Relaxed structures from a DFT study of these cases:
- an O vacancy with added 2 H near the interface of amorphous HfO2 on amorphous InGa3Zn2O8
- an O vacancy near the interface of amorphous HfO2 on amorphous InGa3Zn2O8

They can include metastable forms and reference structures, such as a clean host or a free molecule. Learned potentials proposed many of the starting structures, and made any amorphous part.

A periodic cell (Ga30H2Hf40In10O159Zn20, charge +4), relaxed in r2SCAN:
261
Lattice="11 0 0 0 11 0 0 0 25.96" pbc="T T T"
O 8.225 1.437 0.041
O 6.248 8.391 0.032
Ga 0.876 4.892 0.132
O 0.655 1.319 0.433
Ga 1.83 9.408 0.56
O 4.258 0.015 0.777
Zn 4.723 1.909 0.752
O 4.494 5.808 0.835
O 0.362 8.289 0.949
O 10.281 5.895 0.973
O 3.437 8.508 1.012
In 9.827 2.385 1.108
O 7.673 9.963 1.346
O 1.806 5.62 1.645
Zn 7.274 0.836 1.673
O 7.181 5.802 1.675
Zn 7.042 7.984 1.773
In 9.754 9.778 1.787
Zn 5.66 4.622 2.023
O 1.402 10.455 2.028
Ga 1.536 1.319 2.127
O 3.245 2.155 2.166
O 6.155 2.62 2.295
Ga 0.5 6.856 2.266
Ga 4.459 9.877 2.251
O 0.668 3.046 2.387
O 8.963 7.752 2.357
O 9.388 0.819 2.538
Zn 2.552 3.969 2.504
Ga 8.875 5.684 2.473
In 3.473 6.824 2.512
O 9.096 3.758 2.694
O 5.236 8.141 2.918
O 5.802 0.086 3.077
O 1.706 7.91 3.195
Zn 4.734 1.838 3.437
O 4.199 4.823 3.374
O 10.611 5.882 3.607
Zn 7.665 2.886 3.656
Ga 10.895 4.053 3.74
Ga 1.485 9.681 3.747
O 10.447 9.572 3.922
O 3.443 10.104 3.903
O 1.206 0.78 4.143
O 8.146 5.996 4.279
Ga 6.923 10.591 4.435
In 9.212 7.819 4.475
In 10.115 0.674 4.577
O 1.887 4.088 4.591
Ga 5.631 7.914 4.711
O 7.289 8.835 4.661
O 3.251 6.767 4.848
O 8.041 0.985 4.987
O 10.38 2.875 5.073
O 6.546 3.535 5.054
Ga 3.469 5.006 5.118
O 3.915 1.653 5.237
In 1.876 2.22 5.479
Ga 7.167 5.172 5.543
Ga 4.176 10.73 5.518
O 5.807 6.401 5.714
O 1.585 9.246 5.73
O 5.933 10.957 5.988
O 4.545 8.727 6.13
Zn 5.095 2.93 6.236
Ga 2.838 7.857 6.191
H 1.919 10.024 6.21
O 9.783 7.738 6.454
O 10.472 0.072 6.625
Ga 7.347 1 6.772
O 3.932 4.381 6.798
Ga 10.357 3.347 6.856
Zn 10.869 9.194 6.896
O 7.992 5.053 7.209
O 0.964 2.491 7.297
O 10.591 5.066 7.347
O 3.238 10.734 7.31
Zn 5.662 7.36 7.372
O 6.274 2.242 7.571
O 9.007 2.269 7.581
Ga 9.19 6.446 7.622
H 3.976 10.189 7.649
O 2.057 7.376 7.75
O 8.033 10.757 8.021
Ga 9.769 0.62 8.234
O 7.474 7.519 8.153
Zn 0.948 5.824 8.393
In 7.663 3.572 8.715
O 0.501 9.67 8.708
Ga 4.134 4.658 8.773
O 4.573 6.668 8.793
Ga 7.75 9.165 8.903
Zn 1.722 2.601 8.989
Ga 2.238 10.274 8.957
O 3.705 2.853 9.105
Zn 5.37 1.753 9.201
O 10.257 6.824 9.24
O 5.94 4.59 9.466
Ga 2.917 7.351 9.475
O 3.58 9.149 9.521
O 2.447 5.419 9.615
O 1.907 0.745 9.909
O 9.843 0.933 10.04
O 7.091 2.071 10.149
Ga 10.854 8.588 10.104
In 6.292 6.57 10.151
O 6.434 8.919 10.246
O 9.082 9.207 10.191
O 8.839 4.143 10.445
O 4.703 0.573 10.474
O 1.167 3.095 10.744
Ga 9.55 5.836 10.729
O 1.476 7.777 10.651
Ga 4.864 9.81 10.788
Ga 8.238 0.914 11.025
Zn 0.454 0.391 11.111
O 8.102 6.854 11.103
In 3.266 1.939 11.204
Ga 1.878 4.728 11.492
Zn 7.31 3.477 11.654
O 3.601 3.963 11.671
O 10.987 5.266 11.696
Ga 7.969 8.776 11.713
O 5.059 6.684 11.819
O 0.173 9.543 11.867
In 10.318 3.093 12.086
O 7.629 10.62 12.17
O 8.381 2.044 12.516
Ga 4.736 5.055 12.539
O 4.661 9.365 12.487
Ga 1.203 7.975 12.555
O 0.026 1.226 12.791
O 2.873 0.867 12.915
O 2.144 6.248 12.852
O 6.281 4.19 12.988
O 1.304 3.647 13.309
Zn 5.753 7.943 13.258
O 10.622 7.351 13.399
O 7.649 8.159 13.377
Zn 10.443 10.362 13.484
Zn 3.509 10.159 13.712
O 9.719 4.162 13.833
Hf 0.275 5.468 13.908
Hf 7.425 0.769 14.13
Hf 1.601 1.849 14.132
O 2.163 8.58 14.079
O 4.33 5.227 14.378
Zn 8.963 7.387 14.588
O 5.749 2.02 14.71
O 8.976 10.653 14.712
Hf 3.205 6.889 14.777
O 4.95 7.91 14.999
O 0.619 10.832 15.04
Hf 5.785 4.012 15.067
O 6.147 10.597 15.279
O 8.464 2.1 15.355
O 1.686 5.617 15.403
O 3.038 2.402 15.497
O 7.38 5.042 15.617
O 10.099 5.916 15.629
O 3.324 10.55 15.579
O 0.379 2.24 15.729
Hf 9.17 4.038 15.859
Hf 9.974 0.844 16.105
Hf 4.621 0.981 16.132
O 7.972 7.861 16.18
Hf 1.566 9.457 16.213
Hf 6.195 8.853 16.462
O 2.712 7.67 16.635
O 0.008 8.086 16.703
O 5.42 3.972 17.04
O 10.981 4.118 17.103
Hf 0.705 6.19 17.113
Hf 1.847 3.002 17.157
O 10.213 10.375 17.483
O 5.975 1.228 17.614
O 5.503 7.194 17.583
O 8.466 4.27 17.762
Hf 6.884 5.636 17.819
Hf 9.166 8.497 17.752
O 9.546 1.83 17.875
O 3.52 1.878 17.893
O 4.976 9.728 17.946
O 7.541 9.725 17.884
O 2.173 10.076 17.941
O 2.206 4.824 18.044
Hf 3.709 8.09 18.463
O 1.076 1.791 18.566
O 8.27 6.859 18.71
Hf 5.294 2.859 18.801
Hf 10.081 3.649 18.94
O 10.779 5.771 18.948
O 1.678 7.52 19.018
Hf 10.085 0.414 19.249
Hf 6.424 10.948 19.203
Hf 2.695 0.515 19.33
O 6.12 4.77 19.446
O 10.158 8.464 19.561
O 3.858 6.453 19.678
O 6.928 2.112 19.811
Hf 1.801 5.624 19.948
O 4.647 0.95 20.011
O 3.284 9.426 20.121
O 8.366 10.817 20.114
O 0.787 10.811 20.206
O 8.901 4.544 20.33
O 4.197 3.456 20.434
O 0.758 3.9 20.366
O 9.892 2.076 20.454
Hf 9.478 6.531 20.472
Hf 0.994 8.792 20.515
O 6.134 9.761 20.914
O 2.393 1.586 21.17
Hf 4.759 5.339 21.168
Hf 7.607 3.286 21.276
O 0.416 6.82 21.308
O 8.062 7.713 21.351
Hf 0.587 2.27 21.532
O 2.683 5.635 21.777
Hf 8.072 9.668 21.8
Hf 4.392 9.059 21.88
Hf 4.247 2.009 21.98
O 6.642 4.927 22.012
O 5.291 7.192 22.025
O 10.232 9.499 21.958
O 2.288 8.483 22.179
O 6.248 2.161 22.545
O 9.135 5.765 22.56
O 4.271 10.977 22.576
O 8.742 2.784 22.91
O 4.234 3.959 22.895
Hf 7.214 6.714 22.953
Hf 1.639 6.815 23.077
O 0.554 3.46 23.15
O 0.434 0.945 23.27
O 7.067 8.777 23.449
O 8.605 10.81 23.514
Hf 10.618 10.185 23.738
Hf 9.73 4.334 23.802
O 0.35 8.263 24.035
O 3.227 1.739 24.115
O 4.248 8.918 24.059
Hf 7.178 2.238 24.391
O 0.284 5.828 24.517
O 5.742 5.982 24.501
O 3.067 6.352 24.469
Hf 3.952 10.856 24.581
Hf 1.312 2.16 24.689
Hf 4.133 4.505 24.737
O 6.083 0.371 24.824
O 8.382 6.836 24.796
O 8.064 4.019 24.963
O 1.956 10.355 24.985
Hf 7.452 9.903 25.116
O 5.5 3.112 25.445
Hf 10.162 7.398 25.396
Hf 4.587 7.467 25.409
O 10.693 3.509 25.547
O 2.351 3.828 25.542
O 9.543 9.47 25.503
Zn 7.221 5.534 25.75

A periodic cell (Ga30H2Hf40In10O159Zn20, charge +4), relaxed in r2SCAN:
261
Lattice="11 0 0 0 11 0 0 0 25.96" pbc="T T T"
O 8.203 1.412 0.038
O 6.234 8.411 0.033
Ga 0.852 4.886 0.156
O 0.625 1.31 0.436
Ga 1.804 9.412 0.588
O 4.229 0.005 0.762
Zn 4.717 1.898 0.762
O 4.472 5.795 0.828
O 0.355 8.262 0.95
O 10.268 5.89 0.971
O 3.411 8.506 1.005
In 9.795 2.397 1.109
O 7.716 9.93 1.33
Zn 7.306 0.803 1.706
O 1.786 5.614 1.66
O 7.159 5.822 1.696
Zn 7.039 7.992 1.779
In 9.791 9.775 1.811
Zn 5.637 4.629 2.04
Ga 1.486 1.306 2.147
O 3.202 2.129 2.134
O 1.287 10.428 2.058
Ga 4.443 9.874 2.244
O 6.111 2.643 2.304
Ga 0.474 6.852 2.29
O 0.634 3.062 2.367
O 8.966 7.744 2.379
O 9.337 0.832 2.531
Zn 2.529 3.94 2.496
Ga 8.863 5.692 2.5
In 3.438 6.816 2.505
O 9.054 3.769 2.663
O 5.201 8.131 2.899
O 5.819 0.084 3.008
O 1.684 7.912 3.209
Zn 4.694 1.799 3.408
O 4.156 4.79 3.373
Zn 7.617 2.959 3.642
O 10.591 5.863 3.614
Ga 10.901 4.046 3.757
Ga 1.475 9.69 3.83
O 3.436 10.16 3.86
O 10.378 9.591 3.976
O 1.142 0.829 4.108
O 8.13 6.007 4.312
In 9.114 7.866 4.5
Ga 6.82 10.587 4.451
In 10.047 0.709 4.565
O 1.833 4.047 4.621
Ga 5.516 7.902 4.709
O 7.184 8.833 4.667
O 3.313 6.765 4.821
O 7.97 0.945 5.02
O 10.253 2.886 5.044
O 6.575 3.58 5.098
Ga 3.406 4.987 5.108
O 3.924 1.691 5.18
In 1.881 2.143 5.519
Ga 7.141 5.232 5.599
Ga 4.027 10.675 5.594
O 1.643 9.352 5.714
O 5.795 6.459 5.787
O 5.821 10.963 5.992
Ga 2.698 7.915 6.064
O 4.438 8.77 6.117
Zn 5.106 2.929 6.181
O 9.671 7.849 6.495
O 10.412 0.15 6.609
Zn 10.941 9.271 6.654
Ga 7.251 0.947 6.774
Ga 10.276 3.35 6.814
O 3.9 4.352 6.784
O 2.927 0.311 7.13
O 10.561 5.096 7.205
O 0.917 2.596 7.283
O 7.971 5.092 7.267
Zn 5.543 7.529 7.375
H 3.41 1.032 7.584
O 6.224 2.216 7.59
O 8.972 2.289 7.629
Ga 9.212 6.458 7.588
O 2.022 7.272 7.637
O 7.962 10.763 8.078
Ga 9.705 0.614 8.22
Zn 0.994 5.711 8.212
O 7.361 7.534 8.227
O 0.392 9.639 8.594
Ga 2.062 10.385 8.566
In 7.6 3.562 8.716
Ga 4.09 4.572 8.718
O 4.539 6.725 8.813
Ga 7.757 9.161 8.937
Zn 1.615 2.593 8.985
O 3.671 2.712 9.031
O 3.422 9.232 9.041
O 10.297 6.754 9.211
Zn 5.384 1.687 9.251
Ga 2.877 7.365 9.323
O 5.861 4.576 9.397
O 2.434 5.331 9.516
H 3.956 9.805 9.641
O 1.849 0.691 9.8
Ga 10.929 8.514 10.005
O 9.793 0.824 10.051
In 6.253 6.549 10.073
O 7.017 2.123 10.225
O 9.142 9.085 10.206
O 4.637 0.309 10.326
O 8.904 4.016 10.39
O 6.589 8.901 10.422
Ga 9.661 5.672 10.629
O 1.558 7.754 10.582
O 1.257 3.03 10.788
Zn 0.457 0.269 11.046
Ga 8.225 1.008 11.035
In 3.231 1.855 11.118
O 8.129 6.565 11.067
Ga 1.963 4.735 11.409
Ga 5.639 10.237 11.401
O 3.656 3.917 11.594
Ga 8.156 8.347 11.602
O 0.067 5.174 11.671
Zn 7.529 3.566 11.776
O 0.198 9.454 11.826
O 5.251 6.566 11.883
In 10.495 2.987 12.179
O 7.154 10.966 12.185
O 8.582 2.025 12.529
Ga 4.824 4.931 12.521
Ga 1.246 7.928 12.504
O 4.676 9.251 12.507
O 0.228 1.103 12.772
O 2.173 6.2 12.797
O 3.088 0.882 12.909
O 6.307 4.008 13.066
O 10.648 7.293 13.333
Zn 5.846 7.861 13.278
O 7.76 8.256 13.318
O 1.345 3.547 13.402
Zn 10.49 10.316 13.458
Zn 3.535 10.095 13.703
O 9.745 4.149 13.822
Hf 0.322 5.418 13.889
O 2.199 8.53 14.032
Hf 7.401 0.829 14.185
Hf 1.764 1.75 14.183
O 4.32 5.186 14.332
Zn 9.08 7.467 14.596
O 8.982 10.699 14.629
O 5.771 1.996 14.846
Hf 3.241 6.872 14.753
O 5.014 7.848 15.002
O 0.583 10.714 15.037
Hf 5.697 3.979 15.152
O 6.163 10.572 15.287
O 8.521 2.132 15.372
O 1.71 5.635 15.381
O 3.164 2.446 15.53
O 3.242 10.609 15.52
O 7.305 5.043 15.643
O 10.113 5.922 15.595
O 0.548 2.08 15.795
Hf 9.113 4.095 15.841
Hf 10.005 0.825 16.093
O 8.026 7.924 16.129
Hf 4.637 0.901 16.216
Hf 1.573 9.414 16.231
Hf 6.212 8.836 16.473
O 2.766 7.676 16.614
O 0.018 8.058 16.717
O 10.974 4.076 17.038
O 5.39 4.002 17.128
Hf 0.696 6.147 17.1
Hf 1.882 2.969 17.18
O 10.164 10.359 17.481
O 5.534 7.209 17.629
O 6.019 1.231 17.653
O 8.463 4.261 17.762
Hf 9.164 8.48 17.773
O 4.92 9.785 17.837
O 3.535 1.831 17.917
O 9.583 1.815 17.87
Hf 6.862 5.601 17.878
O 7.506 9.665 17.941
O 2.15 10.083 17.94
O 2.193 4.815 18.03
Hf 3.716 8.085 18.471
O 1.097 1.8 18.616
O 8.27 6.838 18.705
Hf 5.298 2.831 18.858
Hf 10.098 3.632 18.925
O 10.778 5.75 18.924
O 1.696 7.515 19.014
Hf 6.452 10.956 19.243
Hf 10.106 0.411 19.254
Hf 2.705 0.494 19.364
O 6.154 4.725 19.518
O 10.163 8.438 19.568
O 3.869 6.425 19.674
O 6.944 2.089 19.845
Hf 1.81 5.62 19.948
O 4.662 0.942 20.032
O 3.317 9.42 20.108
O 8.39 10.808 20.121
O 0.798 10.785 20.21
O 8.915 4.525 20.323
O 0.763 3.903 20.364
O 9.907 2.068 20.451
O 4.185 3.445 20.461
Hf 9.48 6.51 20.482
Hf 0.988 8.773 20.524
O 6.146 9.752 20.922
O 2.395 1.571 21.185
Hf 4.748 5.331 21.209
Hf 7.602 3.302 21.292
O 0.42 6.797 21.299
O 8.068 7.698 21.353
Hf 0.592 2.275 21.538
O 2.682 5.627 21.779
Hf 8.095 9.654 21.813
Hf 4.399 9.055 21.894
Hf 4.236 2.009 22.027
O 5.29 7.189 22.032
O 10.25 9.478 21.963
O 6.635 4.925 22.053
O 2.295 8.466 22.164
O 6.237 2.164 22.553
O 9.134 5.755 22.556
O 4.268 10.97 22.584
O 8.732 2.788 22.917
O 4.224 3.966 22.923
Hf 7.218 6.713 22.973
Hf 1.637 6.802 23.09
O 0.545 3.462 23.153
O 0.434 0.947 23.27
O 7.079 8.774 23.454
O 8.624 10.8 23.509
Hf 10.639 10.176 23.75
Hf 9.722 4.33 23.815
O 0.362 8.247 24.03
O 3.214 1.729 24.114
O 4.237 8.911 24.057
Hf 7.157 2.238 24.406
O 0.282 5.818 24.52
O 5.743 5.989 24.518
O 3.067 6.355 24.466
Hf 3.933 10.844 24.593
Hf 1.296 2.158 24.703
O 6.072 0.362 24.818
Hf 4.123 4.512 24.773
O 8.382 6.819 24.801
O 8.058 4.011 24.984
O 1.928 10.344 24.996
Hf 7.465 9.915 25.126
O 5.487 3.103 25.447
Hf 10.165 7.392 25.398
Hf 4.584 7.473 25.422
O 10.683 3.5 25.544
O 2.335 3.829 25.549
O 9.564 9.463 25.49
Zn 7.22 5.529 25.774

A periodic cell (Ga30H2Hf40In10O159Zn20, charge +4), relaxed in r2SCAN:
261
Lattice="11 0 0 0 11 0 0 0 25.96" pbc="T T T"
O 8.313 1.442 0.043
O 6.358 8.319 0.023
Ga 0.962 4.886 0.141
O 0.757 1.31 0.44
Ga 1.93 9.417 0.605
O 4.338 0.007 0.785
Zn 4.819 1.905 0.771
O 4.59 5.784 0.825
O 10.387 5.901 0.975
O 0.435 8.312 0.969
O 3.534 8.488 0.992
In 9.927 2.387 1.106
O 7.791 9.895 1.315
Zn 7.395 0.775 1.641
O 1.904 5.627 1.637
O 7.277 5.8 1.708
Zn 7.125 7.967 1.806
In 9.855 9.725 1.801
Zn 5.729 4.628 2.04
Ga 1.641 1.313 2.131
O 1.573 10.446 2.097
O 3.335 2.166 2.166
O 6.199 2.655 2.284
Ga 0.606 6.867 2.284
Ga 4.546 9.891 2.285
O 0.762 3.051 2.401
O 9.061 7.727 2.405
O 9.474 0.791 2.466
Zn 2.643 3.977 2.511
Ga 8.98 5.7 2.512
In 3.566 6.831 2.513
O 9.195 3.764 2.677
O 5.314 8.141 2.923
O 5.974 0.088 2.982
O 1.823 7.927 3.192
Zn 4.832 1.755 3.42
O 4.261 4.859 3.395
Zn 7.725 2.93 3.58
O 10.726 5.878 3.611
Ga 10.993 4.053 3.769
O 10.521 9.586 3.939
Ga 1.655 9.695 3.87
O 3.627 10.142 3.968
O 1.284 0.827 4.135
O 8.305 5.982 4.349
Ga 7.024 10.559 4.387
In 10.207 0.7 4.463
In 9.305 7.847 4.537
O 1.949 4.129 4.625
O 7.35 8.793 4.639
Ga 5.657 7.922 4.737
O 3.369 6.817 4.892
O 8.187 0.918 4.962
O 6.682 3.535 5.036
O 10.41 2.87 5.074
Ga 3.542 5.054 5.145
O 4.043 1.667 5.194
In 2.057 2.238 5.436
Ga 7.257 5.174 5.558
O 5.871 6.371 5.697
Ga 4.247 10.708 5.728
O 1.769 9.39 5.764
O 6.065 10.963 5.897
Zn 5.208 2.939 6.14
Ga 2.856 7.978 6.16
O 4.637 8.724 6.212
O 9.866 7.756 6.538
O 10.58 0.059 6.654
Ga 7.45 0.968 6.728
H 0.398 0.58 6.808
O 3.968 4.309 6.806
Ga 10.398 3.224 6.883
Zn 0.26 9.03 6.931
O 1.003 2.257 7.22
O 7.988 5.015 7.271
O 10.576 4.959 7.388
Zn 5.653 7.324 7.361
O 3.767 0.207 7.487
O 6.308 2.184 7.508
O 9.056 2.116 7.606
Ga 9.188 6.425 7.63
O 1.991 7.41 7.704
O 8.07 10.608 7.942
H 3.77 10.389 8.017
O 7.443 7.451 8.183
Zn 0.933 5.808 8.326
Ga 9.742 0.37 8.375
In 7.649 3.454 8.698
O 4.55 6.564 8.748
Zn 5.104 1.405 8.823
Ga 4.141 4.589 8.764
O 0.213 9.786 8.816
Zn 1.858 2.339 8.893
Ga 7.649 9.1 8.919
O 3.711 2.805 9.193
O 10.198 6.817 9.275
Ga 2.928 7.295 9.396
O 3.61 9.143 9.409
O 5.926 4.517 9.549
O 2.376 5.406 9.592
Ga 1.922 9.857 9.709
O 6.955 1.965 10.032
O 1.999 0.609 10.081
O 9.657 0.885 10.114
In 6.227 6.508 10.188
Ga 10.629 8.558 10.183
O 6.327 8.839 10.268
O 8.902 9.192 10.273
O 0.843 2.995 10.426
O 4.818 0.549 10.513
O 8.726 4.096 10.515
O 1.523 8.115 10.475
Ga 9.446 5.792 10.727
Ga 4.791 9.768 10.794
Ga 8.032 0.875 11.037
Zn 0.39 1.056 10.997
O 8.02 6.819 11.16
In 3.453 1.877 11.304
Ga 1.567 4.469 11.289
Zn 6.843 3.379 11.435
O 10.977 5.434 11.644
O 3.314 3.949 11.712
O 4.851 6.738 11.741
Ga 7.813 8.726 11.777
O 0.056 9.492 11.903
O 7.45 10.573 12.186
In 9.845 3.162 12.255
O 8.007 2.062 12.514
Ga 4.416 5.154 12.518
O 4.381 9.414 12.493
O 10.729 1.298 12.737
O 5.972 4.207 12.822
Ga 1.026 8.134 12.773
O 2.651 0.994 12.969
O 2.025 6.54 12.983
O 0.996 3.674 13.154
Zn 5.517 7.987 13.236
O 7.423 8.115 13.432
Zn 10.253 10.477 13.377
O 10.435 7.391 13.508
O 9.395 4.48 13.755
Zn 3.374 10.3 13.825
Hf 0.204 5.534 13.892
Hf 7.181 0.758 14.095
Hf 1.285 1.897 14.175
O 1.968 8.786 14.284
O 5.462 1.986 14.439
O 4.235 5.34 14.383
Zn 8.784 7.315 14.609
O 8.805 10.639 14.654
Hf 3.082 7.014 14.829
Hf 5.664 3.988 14.922
O 4.823 8.046 15.018
O 0.475 0.055 15.061
O 10.615 2.465 15.279
O 5.975 10.648 15.324
O 8.074 2.076 15.378
O 1.635 5.635 15.38
O 2.565 2.463 15.602
O 7.201 4.963 15.67
O 10.097 5.82 15.698
O 3.185 10.74 15.687
Hf 9.158 3.949 15.805
Hf 9.705 0.858 16.043
Hf 4.565 1.161 16.145
O 7.879 7.706 16.289
Hf 1.395 9.612 16.304
Hf 6.145 8.894 16.481
O 4.985 3.391 16.695
O 2.57 7.724 16.688
O 10.936 8.072 16.693
O 0.121 4.003 17.126
Hf 0.707 6.198 17.102
Hf 1.965 3.099 17.401
O 10.367 10.401 17.41
O 5.442 7.204 17.513
O 5.961 1.156 17.615
O 8.562 4.368 17.682
Hf 7.029 5.831 17.676
O 9.467 1.829 17.846
Hf 9.2 8.53 17.768
O 7.622 9.83 17.754
O 3.493 1.807 18.004
O 2.19 10.032 18.033
O 2.3 4.965 18.08
O 5.043 9.67 18.055
Hf 3.673 8.119 18.47
O 1.01 1.748 18.598
Hf 5.345 2.838 18.735
O 8.306 6.932 18.755
Hf 10.094 3.639 18.901
O 10.793 5.769 18.927
O 6.041 4.778 19.04
O 1.672 7.559 19.094
Hf 10.173 0.444 19.196
Hf 6.484 10.945 19.213
Hf 2.749 0.456 19.415
O 10.188 8.509 19.553
O 3.878 6.52 19.718
O 6.993 2.12 19.772
O 4.728 0.933 20.048
Hf 1.808 5.675 19.983
O 8.451 10.791 20.086
O 3.324 9.46 20.173
O 0.803 3.887 20.306
O 8.898 4.543 20.263
O 0.808 10.849 20.289
O 9.887 2.09 20.448
O 4.31 3.447 20.403
Hf 9.52 6.495 20.481
Hf 0.999 8.816 20.58
O 6.213 9.743 20.926
Hf 4.788 5.333 21.118
O 2.459 1.626 21.178
Hf 7.73 3.203 21.278
O 0.442 6.806 21.337
O 8.126 7.684 21.351
Hf 0.624 2.259 21.513
O 6.702 4.902 21.832
O 2.728 5.598 21.782
Hf 8.151 9.64 21.788
Hf 4.463 9.042 21.897
Hf 4.338 1.998 21.971
O 5.35 7.159 22.033
O 10.316 9.437 21.982
O 2.355 8.455 22.193
O 6.341 2.14 22.535
O 9.169 5.687 22.515
O 4.337 10.966 22.583
O 8.834 2.744 22.942
O 4.322 3.954 22.869
Hf 7.26 6.659 22.928
O 0.609 3.442 23.127
Hf 1.716 6.792 23.101
O 0.504 0.925 23.265
O 7.151 8.721 23.436
O 8.681 10.772 23.496
Hf 9.792 4.328 23.822
Hf 10.699 10.161 23.754
O 3.306 1.732 24.114
O 0.455 8.247 24.06
O 4.339 8.91 24.065
Hf 7.255 2.21 24.403
O 0.357 5.807 24.508
O 5.834 5.942 24.481
O 3.158 6.332 24.461
Hf 4.028 10.848 24.597
Hf 1.39 2.148 24.678
Hf 4.22 4.475 24.72
O 6.175 0.331 24.826
O 8.498 6.77 24.756
O 8.116 4.01 24.958
O 2.039 10.344 25.008
Hf 7.531 9.844 25.101
O 5.572 3.074 25.416
Hf 4.671 7.445 25.411
Hf 10.247 7.379 25.403
O 10.779 3.501 25.544
O 2.424 3.825 25.52
O 9.62 9.434 25.476
Zn 7.304 5.538 25.775
